Relaxed structures from a DFT study of an O vacancy holding one H in amorphous InGaZnO4 of low density (5.53 g/cm³)

They can include metastable forms and reference structures, such as a clean host or a free molecule. Learned potentials proposed many of the starting structures, and made any amorphous part.

A periodic cell (Ga24HIn24O95Zn24, charge -1), relaxed in HSE06:
168
Lattice="13.1141 0 0 0 13.1141 0 0 0 13.1141" pbc="T T T"
Zn 6.467 7.456 0.024
O 5.579 3.037 0.229
In 9.619 6.338 0.277
O 11.611 9.892 0.321
O 11.926 0.48 0.47
O 0.188 5.479 0.542
O 7.946 1.749 0.561
Zn 0.423 10.025 0.581
O 3.597 5.194 0.72
O 2.123 2.373 0.784
Zn 1.702 4.309 0.837
O 8.301 4.721 0.919
O 6.477 9.282 0.945
O 6.16 12.315 0.861
In 7.711 11.004 0.998
O 3.707 8.202 1.07
Ga 4.678 9.816 1.078
O 2.199 12.395 1.297
O 6.14 6.54 1.74
Ga 4.303 6.593 1.675
O 9.761 0.475 1.941
Ga 2.605 0.984 1.87
Zn 4.728 3.159 1.98
In 10.731 9.198 2.037
O 4.456 1.104 2.053
O 9.34 7.608 2.055
O 9.347 10.67 2.14
Ga 11.574 0.678 2.27
O 1.188 9.804 2.339
Ga 8.355 1.568 2.382
Zn 12.666 5.719 2.355
O 12.317 7.715 2.386
O 4.197 10.82 2.556
Ga 7.783 4.612 2.735
Ga 2.367 11.179 2.689
O 11.795 2.391 2.931
O 1.045 4.478 2.858
In 5.458 12.593 2.857
In 7.372 7.791 2.96
O 8.962 3.14 3.137
O 6.285 3.692 3.08
O 3.473 6.463 3.335
O 6.912 11.188 3.282
O 1.738 1.282 3.426
O 7.122 0.813 3.506
Zn 0.512 2.724 3.474
O 11.222 5.181 3.521
Ga 0.126 8.869 3.515
O 12.38 12.75 3.49
O 3.682 3.629 3.63
Zn 9.995 6.643 3.74
Ga 10.628 3.484 3.808
Ga 2.503 4.966 3.813
O 8.135 5.994 3.839
O 5.566 8.317 3.894
O 11.694 9.883 3.884
Zn 8.743 10.983 3.954
O 2.015 11.555 4.428
O 8.102 9.116 4.507
Ga 11.555 11.571 4.622
Ga 4.561 7.066 4.684
In 6.074 10.081 4.81
In 5.316 3.645 4.911
In 0.952 0.179 4.99
O 0.504 8.105 5.132
O 9.852 11.952 5.163
Ga 6.818 1.063 5.273
O 4.961 11.815 5.365
O 5.055 1.653 5.5
O 0.297 2.184 5.48
O 1.874 5.462 5.462
O 5.341 5.652 5.599
O 10.419 7.243 5.566
O 10.447 3.491 5.674
O 3.51 8 5.838
O 7.244 2.763 6.012
Ga 1.856 7.229 6.022
Zn 3.086 11.563 5.991
O 12.661 12.082 6.016
Zn 8.87 8.416 6.124
Zn 1.317 3.742 6.312
Zn 12.059 8.166 6.364
In 10.957 5.408 6.507
O 7.367 12.931 6.492
Zn 3.548 1.347 6.734
O 2.154 0.072 6.838
O 6.033 9.723 6.868
In 12.002 2.227 6.968
O 2.972 3.164 6.995
O 12.664 4.251 7.114
In 8.885 3.013 7.201
In 9.25 12.344 7.189
O 8.985 10.044 7.333
O 7.697 7.333 7.44
Zn 4.351 8.877 7.365
In 5.654 11.957 7.421
O 10.158 1.421 7.502
In 5.913 6.044 7.531
O 11.959 9.602 7.523
Zn 6.022 2.203 7.643
Ga 12.584 11.291 7.643
O 3.514 10.588 7.65
O 9.398 4.918 7.843
O 1.51 7.265 7.788
O 11.838 6.774 7.853
O 4.945 0.694 8.169
O 5.383 4.045 8.156
Zn 0.328 5.734 8.18
O 10.97 11.918 8.354
In 7.364 9.532 8.512
O 4.604 7.332 8.6
O 12.648 1.234 8.687
Ga 8.627 6.317 8.73
Zn 10.469 9.952 8.761
O 7.52 2.677 8.868
In 3.369 3.736 8.943
O 0.8 11.484 8.876
In 1.422 0.448 9.204
O 1.613 4.788 9.23
Ga 2.53 10.781 9.169
O 6.438 11.272 9.184
O 8.72 0.036 9.289
Zn 2.678 7.431 9.257
O 6.985 5.747 9.44
In 10.829 0.518 9.603
Zn 11.606 7.47 9.661
O 2.914 1.898 9.791
O 9.63 7.325 9.837
Ga 6.417 4.04 9.909
Zn 4.562 0.405 10.136
O 2.285 9.227 10.139
O 3.025 12.24 10.11
O 9.067 10.125 10.174
Ga 8.014 1.595 10.34
Zn 5.71 7.156 10.289
O 6.947 8.562 10.251
O 11.756 9.294 10.428
Zn 7.766 11.893 10.486
O 4.666 4.342 10.621
O 12.707 6.255 10.801
Ga 1.164 5.362 10.916
Zn 0.445 9.72 10.904
O 6.536 0.618 11.015
Ga 8.599 8.365 11.047
O 9.733 1.62 11.134
O 2.601 6.6 11.086
O 0.785 0.869 11.259
O 7.496 3.373 11.256
O 11.335 12.389 11.302
In 10.496 10.502 11.766
In 2.383 2.043 11.866
O 2.147 4.151 11.88
Ga 3.857 5.321 11.979
O 4.934 6.946 12.004
O 3.88 0.573 12.133
O 8.062 6.99 12.224
In 2.933 8.404 12.207
O 0.847 11.28 12.204
Ga 12.909 12.811 12.221
Zn 2.853 11.946 12.322
H 9.322 9.053 12.431
O 8.763 11.812 12.412
O 0.829 8.469 12.519
O 3.811 10.274 12.617
In 12.365 7.061 12.776
In 9.826 0.493 12.879
In 5.744 0.949 12.998
Ga 7.358 3.455 13.064

A periodic cell (Ga24HIn24O95Zn24, charge +1), relaxed in r2SCAN:
168
Lattice="13.1141 0 0 0 13.1141 0 0 0 13.1141" pbc="T T T"
Ga 7.253 3.39 0.058
In 9.489 6.024 0.261
O 11.619 9.525 0.32
O 5.482 2.962 0.351
O 11.927 0.422 0.53
O 11.6 6.149 0.515
O 7.902 1.666 0.607
Zn 0.507 10.053 0.63
O 2.154 2.312 0.731
O 3.6 5.338 0.653
Zn 1.954 4.218 0.863
O 6.057 12.211 0.929
O 3.795 8.333 1.015
O 6.53 9.338 1.034
O 8.069 4.615 1.143
Ga 4.767 9.976 1.053
In 7.756 11.048 1.137
O 2.249 12.329 1.273
O 6.192 6.583 1.591
Ga 4.369 6.721 1.627
Ga 2.578 0.934 1.847
O 9.759 0.437 2.01
O 4.408 1.062 2.121
Zn 4.68 3.069 2.116
O 9.38 7.36 2.087
In 10.727 9.001 2.167
O 9.453 10.58 2.186
Ga 11.579 0.669 2.33
Zn 12.356 5.857 2.301
Ga 8.35 1.529 2.428
O 1.15 9.87 2.417
O 0.865 4.655 2.458
O 12.394 7.755 2.627
O 4.234 10.779 2.65
Ga 2.414 11.169 2.718
O 11.756 2.446 2.844
In 7.382 7.73 2.913
Ga 7.572 4.515 2.967
In 5.427 12.602 3.013
O 3.433 6.505 3.231
O 1.554 1.249 3.294
Zn 0.495 2.801 3.311
O 8.864 3.096 3.274
O 7.001 11.237 3.295
O 6.002 3.739 3.365
O 7.067 0.849 3.52
O 3.294 3.627 3.527
Ga 2.275 5.129 3.592
O 12.303 12.794 3.644
Ga 0.136 8.987 3.674
O 11.234 5.138 3.817
Zn 9.863 6.523 3.833
O 5.549 8.228 3.84
Ga 10.581 3.411 3.854
O 8.001 5.951 3.981
O 11.635 9.884 4.016
Zn 8.799 10.924 4.005
O 2.023 11.635 4.427
O 8.087 9.077 4.46
Ga 4.474 7.052 4.652
In 6.018 10.04 4.673
Ga 11.518 11.559 4.746
In 0.896 0.196 4.994
In 4.737 3.613 5.076
Ga 6.759 1.167 5.274
O 1.646 5.527 5.269
O 0.491 8.33 5.333
O 4.948 11.821 5.263
O 9.811 11.944 5.254
O 4.933 1.562 5.408
O 0.296 2.2 5.403
O 5.091 5.627 5.643
O 10.373 7.259 5.578
O 10.472 3.312 5.712
O 3.407 8.054 5.741
Ga 1.783 7.24 6.023
Zn 3.081 11.59 5.968
O 7.172 2.756 6.143
Zn 8.829 8.381 6.079
O 12.723 11.911 6.114
Zn 1.336 3.744 6.166
In 11.049 5.334 6.344
Zn 11.951 8.199 6.376
O 7.311 12.993 6.494
O 5.953 9.7 6.737
Zn 3.559 1.3 6.777
O 3.114 3.261 6.756
O 2.108 0.095 6.913
In 12.014 2.172 6.956
O 12.729 4.178 7.077
In 8.897 2.963 7.222
In 9.177 12.39 7.239
Zn 4.28 8.851 7.261
O 8.899 9.996 7.347
O 7.668 7.293 7.393
In 5.653 11.933 7.358
In 5.95 5.972 7.468
O 10.155 1.351 7.582
O 3.548 10.62 7.591
Zn 6.101 2.131 7.735
O 9.453 4.898 7.717
O 11.913 6.685 7.731
O 1.593 7.13 7.808
Ga 12.549 11.159 7.76
O 11.921 9.414 7.851
O 4.949 0.673 8.181
O 5.418 4.006 8.189
Zn 0.354 5.638 8.165
In 7.197 9.387 8.369
O 10.922 11.831 8.395
O 4.669 7.341 8.521
Ga 8.692 6.258 8.627
O 12.65 1.134 8.655
In 3.411 3.757 8.846
Zn 10.269 9.949 8.754
O 7.564 2.657 8.956
O 0.768 11.308 9.027
Ga 2.611 10.788 9.135
O 6.446 11.181 9.127
In 1.431 0.422 9.173
O 1.625 4.684 9.229
Zn 2.763 7.445 9.225
O 8.69 13.071 9.345
O 7.069 5.705 9.446
Zn 11.746 7.619 9.404
In 10.817 0.484 9.617
O 2.93 1.939 9.715
O 9.716 7.347 9.656
Ga 6.441 4.019 9.953
O 2.425 9.229 10.103
O 3.024 12.274 10.064
Zn 4.582 0.397 10.15
Zn 5.726 7.107 10.187
O 6.988 8.501 10.192
Ga 7.994 1.547 10.423
O 9.22 10.04 10.41
Zn 7.669 11.853 10.503
O 4.659 4.366 10.638
O 12.819 6.388 10.707
O 11.908 9.056 10.784
Zn 0.57 9.912 10.816
Ga 1.221 5.426 10.854
Ga 8.669 8.305 10.857
O 2.716 6.614 11.046
O 6.543 0.486 11.07
O 0.8 0.903 11.229
O 9.725 1.576 11.171
O 11.405 12.374 11.306
O 7.369 3.261 11.36
In 2.392 2.119 11.784
H 9.477 5.129 11.871
In 10.602 10.549 11.9
O 1.94 4.215 12.007
Ga 3.967 5.439 11.959
O 5.105 7.019 11.967
O 3.864 0.603 12.089
In 3.121 8.506 12.129
Ga 12.944 12.884 12.242
O 0.837 11.318 12.255
In 12.385 7.603 12.413
Zn 2.862 11.994 12.352
O 1.073 8.598 12.55
O 8.84 11.748 12.518
O 8.514 7.797 12.575
O 3.954 10.405 12.551
In 9.81 0.502 12.943
In 5.692 0.871 13.074
Zn 6.614 7.662 13.077

A periodic cell (Ga24HIn24O95Zn24, charge +1), relaxed in HSE06:
168
Lattice="13.1141 0 0 0 13.1141 0 0 0 13.1141" pbc="T T T"
Ga 7.31 3.38 0.077
In 9.465 6.026 0.276
O 11.594 9.533 0.315
O 5.562 2.897 0.412
O 11.908 0.432 0.52
O 11.565 6.179 0.476
O 8.019 1.693 0.607
O 3.628 5.323 0.605
Zn 0.474 10.048 0.639
O 2.265 2.321 0.732
Zn 1.965 4.218 0.836
O 6.49 9.415 0.927
O 3.775 8.297 0.983
Ga 4.723 9.937 1.037
O 6.146 12.323 0.956
In 7.757 11.055 1.125
O 8.062 4.616 1.19
O 2.233 12.35 1.268
O 6.203 6.641 1.589
Ga 4.381 6.701 1.6
Ga 2.567 0.939 1.874
O 9.767 0.387 2.037
O 9.366 7.347 2.11
In 10.708 8.982 2.146
O 4.366 1.035 2.236
Zn 4.712 2.995 2.163
Zn 12.352 5.857 2.248
O 9.413 10.525 2.187
Ga 11.577 0.653 2.331
Ga 8.377 1.494 2.438
O 0.88 4.665 2.434
O 1.144 9.882 2.423
O 12.384 7.758 2.593
O 4.223 10.79 2.606
Ga 2.408 11.185 2.705
O 11.731 2.422 2.861
Ga 7.587 4.463 3.011
In 7.394 7.662 2.983
In 5.45 12.587 2.993
O 3.463 6.473 3.208
O 1.481 1.261 3.267
Zn 0.461 2.828 3.285
O 8.868 3.055 3.307
O 6.987 11.211 3.302
O 5.99 3.748 3.408
O 7.069 0.85 3.522
O 3.28 3.619 3.557
Ga 2.279 5.126 3.579
O 12.302 12.778 3.639
O 11.238 5.118 3.729
Ga 0.116 8.979 3.651
Zn 9.888 6.489 3.844
O 5.556 8.222 3.846
Ga 10.58 3.414 3.868
O 8.022 5.905 4.011
O 11.621 9.876 3.99
Zn 8.794 10.889 4.002
O 2.05 11.693 4.403
O 8.078 9.045 4.48
Ga 4.471 7.045 4.639
In 6.022 10.027 4.681
Ga 11.521 11.543 4.734
In 0.881 0.206 4.981
In 4.705 3.632 5.093
Ga 6.789 1.195 5.27
O 1.651 5.531 5.251
O 0.477 8.312 5.301
O 4.953 11.807 5.28
O 9.816 11.915 5.251
O 0.286 2.2 5.422
O 4.981 1.618 5.499
O 10.383 7.216 5.6
O 10.489 3.369 5.731
O 5.083 5.635 5.656
O 3.398 8.047 5.708
Ga 1.777 7.244 6
Zn 3.071 11.604 5.97
Zn 8.832 8.344 6.092
O 12.735 11.886 6.092
O 7.241 2.754 6.154
Zn 1.335 3.751 6.158
In 11.041 5.335 6.427
Zn 11.964 8.191 6.386
O 7.327 12.999 6.478
O 5.936 9.678 6.729
Zn 3.55 1.311 6.806
O 3.105 3.271 6.778
O 2.099 0.107 6.901
In 12.034 2.194 6.981
O 12.745 4.186 7.112
Zn 4.253 8.846 7.24
In 9.195 12.424 7.21
In 8.92 2.975 7.257
O 8.895 9.969 7.342
In 5.667 11.955 7.327
O 7.654 7.254 7.399
In 5.93 5.97 7.481
O 10.18 1.373 7.566
O 3.507 10.598 7.582
Zn 6.107 2.15 7.711
O 11.93 6.693 7.747
Ga 12.542 11.155 7.74
O 9.471 4.887 7.795
O 1.598 7.166 7.782
O 11.903 9.423 7.844
O 4.962 0.675 8.186
O 5.41 4.014 8.204
Zn 0.384 5.661 8.174
In 7.19 9.394 8.336
O 10.918 11.85 8.358
O 4.654 7.339 8.518
O 12.648 1.145 8.673
Ga 8.668 6.253 8.658
Zn 10.256 9.979 8.746
In 3.414 3.746 8.859
O 7.558 2.668 8.967
O 0.749 11.308 9.016
Ga 2.583 10.774 9.123
O 6.437 11.184 9.078
In 1.413 0.413 9.183
O 1.704 4.776 9.237
Zn 2.745 7.421 9.235
O 8.706 13.09 9.308
Zn 11.728 7.615 9.417
O 7.051 5.703 9.463
In 10.822 0.475 9.611
O 2.896 1.944 9.713
O 9.703 7.348 9.664
Ga 6.442 4.016 9.969
O 2.993 12.265 10.042
Zn 4.543 0.391 10.121
O 2.394 9.223 10.103
Zn 5.744 7.151 10.164
O 7.013 8.528 10.157
Ga 8.016 1.561 10.42
O 9.225 10.068 10.418
Zn 7.659 11.874 10.433
O 4.657 4.332 10.664
O 12.841 6.409 10.699
O 11.887 9.063 10.79
Zn 0.541 9.935 10.816
Ga 1.224 5.425 10.88
Ga 8.678 8.334 10.85
O 6.586 0.477 11.056
O 2.731 6.61 11.087
O 0.817 0.882 11.245
O 9.742 1.557 11.158
O 11.428 12.36 11.271
O 7.368 3.253 11.375
In 2.381 2.116 11.788
H 9.399 5.083 11.922
Ga 4.053 5.493 11.942
O 5.165 7.027 11.95
In 10.596 10.573 11.908
O 1.774 4.151 12.017
O 3.884 0.606 12.055
In 3.063 8.52 12.125
Ga 12.929 12.883 12.241
O 0.814 11.318 12.268
In 12.361 7.617 12.39
Zn 2.841 12.009 12.365
O 8.542 7.806 12.561
O 1.04 8.596 12.56
O 3.9 10.399 12.556
O 8.89 11.762 12.558
In 9.804 0.523 12.958
In 5.722 0.875 13.006
Zn 6.644 7.708 13.081

A periodic cell (Ga24HIn24O95Zn24, charge +1), relaxed in r2SCAN:
168
Lattice="13.1141 0 0 0 13.1141 0 0 0 13.1141" pbc="T T T"
Zn 6.67 7.436 0.05
O 5.518 3.083 0.193
O 11.576 9.777 0.332
In 9.81 6.245 0.399
O 11.906 0.477 0.529
O 7.886 1.782 0.567
Zn 0.43 10.055 0.592
O 2.093 2.31 0.722
O 3.651 5.17 0.717
Zn 1.888 4.209 0.889
O 8.208 4.812 0.864
O 3.886 8.165 0.9
O 6.07 12.278 0.854
O 6.557 9.257 1.04
Ga 4.756 9.845 1.058
In 7.709 11.066 1.102
O 11.362 4.954 1.154
H 11.253 4.005 1.318
O 2.248 12.37 1.287
Ga 4.394 6.587 1.645
O 6.229 6.476 1.761
Ga 2.593 0.974 1.853
O 9.719 0.553 1.989
O 4.442 1.146 2.018
Zn 4.684 3.206 1.951
O 9.437 7.512 2.142
In 10.746 9.156 2.14
O 9.389 10.67 2.194
Ga 11.535 0.732 2.323
O 1.199 9.806 2.338
Ga 8.309 1.676 2.399
O 12.37 7.705 2.508
O 0.935 4.617 2.569
Zn 12.44 5.798 2.575
O 4.231 10.766 2.595
Ga 7.591 4.752 2.691
Ga 2.407 11.159 2.684
O 11.739 2.525 2.835
In 7.389 7.869 2.938
In 5.417 12.645 2.898
O 8.899 3.288 3.094
O 6.155 3.742 3.12
O 3.428 6.514 3.241
O 1.633 1.288 3.348
O 6.931 11.26 3.264
Zn 0.478 2.777 3.392
O 7.102 0.86 3.492
O 3.468 3.649 3.513
Ga 0.167 8.918 3.581
O 12.274 12.857 3.636
Ga 2.371 5.069 3.68
O 5.521 8.303 3.826
Ga 10.543 3.469 3.876
O 8.04 6.04 3.887
Zn 9.889 6.629 3.881
O 11.713 9.913 3.921
Zn 8.729 11.031 3.999
O 11.246 5.191 4.098
O 1.987 11.593 4.397
O 8.043 9.184 4.505
Ga 4.507 7.068 4.634
In 5.971 10.103 4.705
Ga 11.522 11.567 4.709
In 5.043 3.607 4.921
In 0.897 0.187 4.988
O 0.486 8.246 5.241
Ga 6.746 1.079 5.255
O 4.937 1.563 5.331
O 1.666 5.494 5.314
O 4.9 11.851 5.285
O 9.822 11.929 5.261
O 0.266 2.195 5.405
O 5.2 5.625 5.562
O 10.338 7.357 5.617
O 10.433 3.232 5.707
O 3.434 7.996 5.776
Ga 1.785 7.221 6.035
Zn 3.037 11.571 5.961
O 7.133 2.738 6.053
Zn 8.815 8.48 6.11
O 12.711 11.9 6.091
Zn 1.309 3.726 6.234
In 11.054 5.333 6.336
Zn 11.971 8.203 6.344
O 7.294 12.942 6.49
Zn 3.527 1.323 6.673
O 3.065 3.226 6.783
O 5.923 9.736 6.777
O 2.103 0.081 6.87
In 11.973 2.158 6.947
O 12.705 4.157 7.143
In 8.855 2.957 7.175
Zn 4.263 8.849 7.292
In 9.165 12.369 7.259
O 7.634 7.358 7.377
O 8.864 10.056 7.409
In 5.598 11.939 7.389
In 5.92 6.005 7.45
O 10.114 1.345 7.6
O 9.408 4.91 7.631
O 3.493 10.6 7.598
Zn 6.039 2.154 7.673
O 11.912 6.686 7.697
Ga 12.528 11.163 7.744
O 1.538 7.223 7.815
O 11.898 9.418 7.814
O 4.899 0.697 8.143
O 5.404 4.026 8.127
Zn 0.34 5.658 8.216
In 7.16 9.422 8.425
O 10.916 11.828 8.415
Ga 8.67 6.282 8.55
O 12.636 1.121 8.631
O 4.651 7.336 8.558
In 3.402 3.715 8.816
Zn 10.267 9.951 8.794
O 7.526 2.637 8.878
O 0.743 11.318 9.015
In 1.409 0.406 9.166
O 1.746 4.844 9.233
Zn 2.745 7.409 9.239
Ga 2.576 10.767 9.154
O 6.379 11.209 9.18
Zn 11.749 7.671 9.338
O 7.059 5.7 9.365
O 8.676 13.064 9.361
In 10.81 0.501 9.612
O 9.705 7.312 9.632
O 2.868 1.922 9.712
Ga 6.421 4.021 9.888
Zn 4.529 0.44 10.123
O 2.349 9.212 10.124
O 3.01 12.259 10.066
Zn 5.713 7.062 10.229
O 6.944 8.484 10.22
Ga 8.002 1.579 10.367
O 9.156 9.997 10.427
Zn 7.603 11.908 10.535
O 4.63 4.197 10.603
O 12.891 6.438 10.61
O 11.828 9.137 10.708
Ga 8.641 8.245 10.843
Zn 0.49 9.936 10.802
Ga 1.3 5.511 10.884
O 6.516 0.582 11.03
O 9.722 1.617 11.148
O 2.858 6.627 11.135
O 0.76 0.91 11.221
O 7.492 3.365 11.249
O 11.379 12.424 11.315
In 2.348 2.125 11.775
In 10.537 10.614 11.858
O 1.923 4.24 12.029
Ga 4.063 5.274 12.001
O 5.42 6.556 12.005
O 3.846 0.626 12.079
In 2.906 8.523 12.173
O 0.843 11.334 12.242
In 12.112 7.578 12.321
Ga 12.927 12.892 12.259
Zn 2.866 12.009 12.372
O 8.478 7.553 12.498
O 0.871 8.539 12.526
O 8.771 11.808 12.477
O 3.856 10.35 12.623
In 9.781 0.549 12.93
In 5.693 0.962 13.024
Ga 7.306 3.496 13.046

A periodic cell (Ga24HIn24O95Zn24, charge +1), relaxed in HSE06:
168
Lattice="13.1141 0 0 0 13.1141 0 0 0 13.1141" pbc="T T T"
Zn 6.679 7.502 0.035
O 5.576 3.029 0.215
O 11.559 9.796 0.342
In 9.814 6.266 0.396
O 11.885 0.476 0.522
O 7.968 1.79 0.57
Zn 0.413 10.042 0.6
O 2.223 2.335 0.749
O 3.648 5.194 0.654
Zn 1.875 4.223 0.872
O 8.228 4.808 0.859
O 3.842 8.172 0.908
O 6.131 12.328 0.86
O 6.531 9.303 1
Ga 4.73 9.834 1.049
O 11.356 4.96 1.148
In 7.717 11.061 1.093
H 11.238 4.016 1.305
O 2.232 12.383 1.296
Ga 4.391 6.594 1.618
O 6.223 6.528 1.724
Ga 2.6 0.97 1.884
O 9.725 0.517 2.01
Zn 4.7 3.146 1.95
O 4.44 1.112 2.068
O 9.429 7.512 2.144
In 10.741 9.147 2.13
O 9.363 10.628 2.195
Ga 11.533 0.722 2.322
O 1.193 9.81 2.349
Ga 8.331 1.649 2.408
O 12.357 7.7 2.513
O 0.954 4.61 2.578
Zn 12.445 5.787 2.573
O 4.225 10.785 2.567
Ga 7.655 4.71 2.683
Ga 2.4 11.164 2.684
O 11.733 2.512 2.842
In 5.445 12.629 2.875
In 7.385 7.833 2.96
O 8.925 3.261 3.102
O 6.188 3.745 3.084
O 3.46 6.48 3.227
O 6.925 11.252 3.278
O 1.62 1.296 3.358
Zn 0.462 2.775 3.403
O 7.1 0.868 3.501
O 3.515 3.646 3.528
Ga 0.154 8.915 3.576
O 12.277 12.857 3.635
Ga 2.397 5.046 3.678
O 5.527 8.302 3.835
Ga 10.559 3.459 3.898
O 8.054 6.015 3.869
Zn 9.902 6.623 3.881
O 11.707 9.918 3.901
Zn 8.732 11.003 3.998
O 11.252 5.181 4.106
O 2.002 11.617 4.39
O 8.031 9.16 4.504
Ga 4.515 7.057 4.623
In 5.973 10.099 4.711
Ga 11.527 11.566 4.701
In 5.123 3.626 4.876
In 0.895 0.186 4.992
O 0.48 8.228 5.225
Ga 6.773 1.091 5.264
O 1.683 5.479 5.302
O 4.912 11.847 5.309
O 9.828 11.916 5.257
O 4.984 1.633 5.42
O 0.252 2.186 5.423
O 5.223 5.621 5.558
O 10.337 7.341 5.624
O 10.447 3.243 5.727
O 3.433 7.965 5.761
O 7.192 2.746 6.047
Ga 1.781 7.207 6.018
Zn 3.037 11.584 5.969
Zn 8.807 8.457 6.109
O 12.717 11.883 6.08
Zn 1.298 3.727 6.242
In 11.051 5.329 6.351
Zn 11.978 8.193 6.355
O 7.309 12.949 6.491
Zn 3.513 1.348 6.705
O 5.908 9.725 6.768
O 2.101 0.085 6.856
O 3.008 3.216 6.871
In 11.985 2.169 6.975
In 8.873 2.962 7.199
O 12.7 4.159 7.162
In 9.179 12.381 7.242
Zn 4.242 8.843 7.276
O 7.611 7.334 7.366
O 8.861 10.052 7.399
In 5.605 11.959 7.376
In 5.895 5.997 7.458
O 10.131 1.359 7.605
Zn 6.03 2.18 7.646
O 9.412 4.909 7.647
O 3.463 10.578 7.596
O 11.912 6.68 7.692
Ga 12.524 11.158 7.735
O 1.533 7.226 7.792
O 11.887 9.423 7.813
O 4.908 0.701 8.15
O 5.385 4.031 8.153
Zn 0.344 5.663 8.223
In 7.158 9.437 8.388
O 10.914 11.841 8.389
Ga 8.653 6.281 8.543
O 4.625 7.323 8.546
O 12.638 1.128 8.655
Zn 10.259 9.971 8.787
O 7.519 2.643 8.876
In 3.387 3.717 8.859
O 0.73 11.318 9.009
Ga 2.552 10.754 9.146
O 6.376 11.212 9.144
In 1.394 0.404 9.197
Zn 2.714 7.371 9.248
O 1.782 4.91 9.255
Zn 11.729 7.655 9.342
O 8.685 13.073 9.338
O 7.048 5.702 9.363
In 10.81 0.493 9.61
O 9.691 7.317 9.611
O 2.85 1.931 9.749
Ga 6.423 4.025 9.889
O 2.982 12.255 10.044
Zn 4.489 0.442 10.107
O 2.334 9.202 10.127
Zn 5.734 7.108 10.188
O 6.975 8.509 10.174
Ga 8.013 1.585 10.356
O 9.174 10.01 10.437
Zn 7.592 11.927 10.493
O 4.635 4.232 10.63
O 12.865 6.436 10.61
O 11.819 9.133 10.717
Ga 8.655 8.261 10.826
Zn 0.479 9.934 10.81
Ga 1.252 5.487 10.913
O 6.544 0.579 11.028
O 9.726 1.597 11.143
O 7.493 3.365 11.245
O 2.809 6.611 11.174
O 0.771 0.892 11.252
O 11.394 12.409 11.288
In 2.33 2.122 11.806
In 10.541 10.624 11.865
Ga 4.104 5.371 11.975
O 5.388 6.692 11.976
O 3.85 0.616 12.068
O 1.707 4.171 12.05
In 2.878 8.524 12.176
In 12.097 7.58 12.307
O 0.828 11.329 12.256
Ga 12.91 12.881 12.261
Zn 2.849 12.008 12.388
O 8.483 7.551 12.469
O 0.852 8.528 12.535
O 8.805 11.81 12.504
O 3.833 10.342 12.617
In 9.77 0.557 12.94
In 5.698 0.949 12.984
Ga 7.349 3.471 13.047
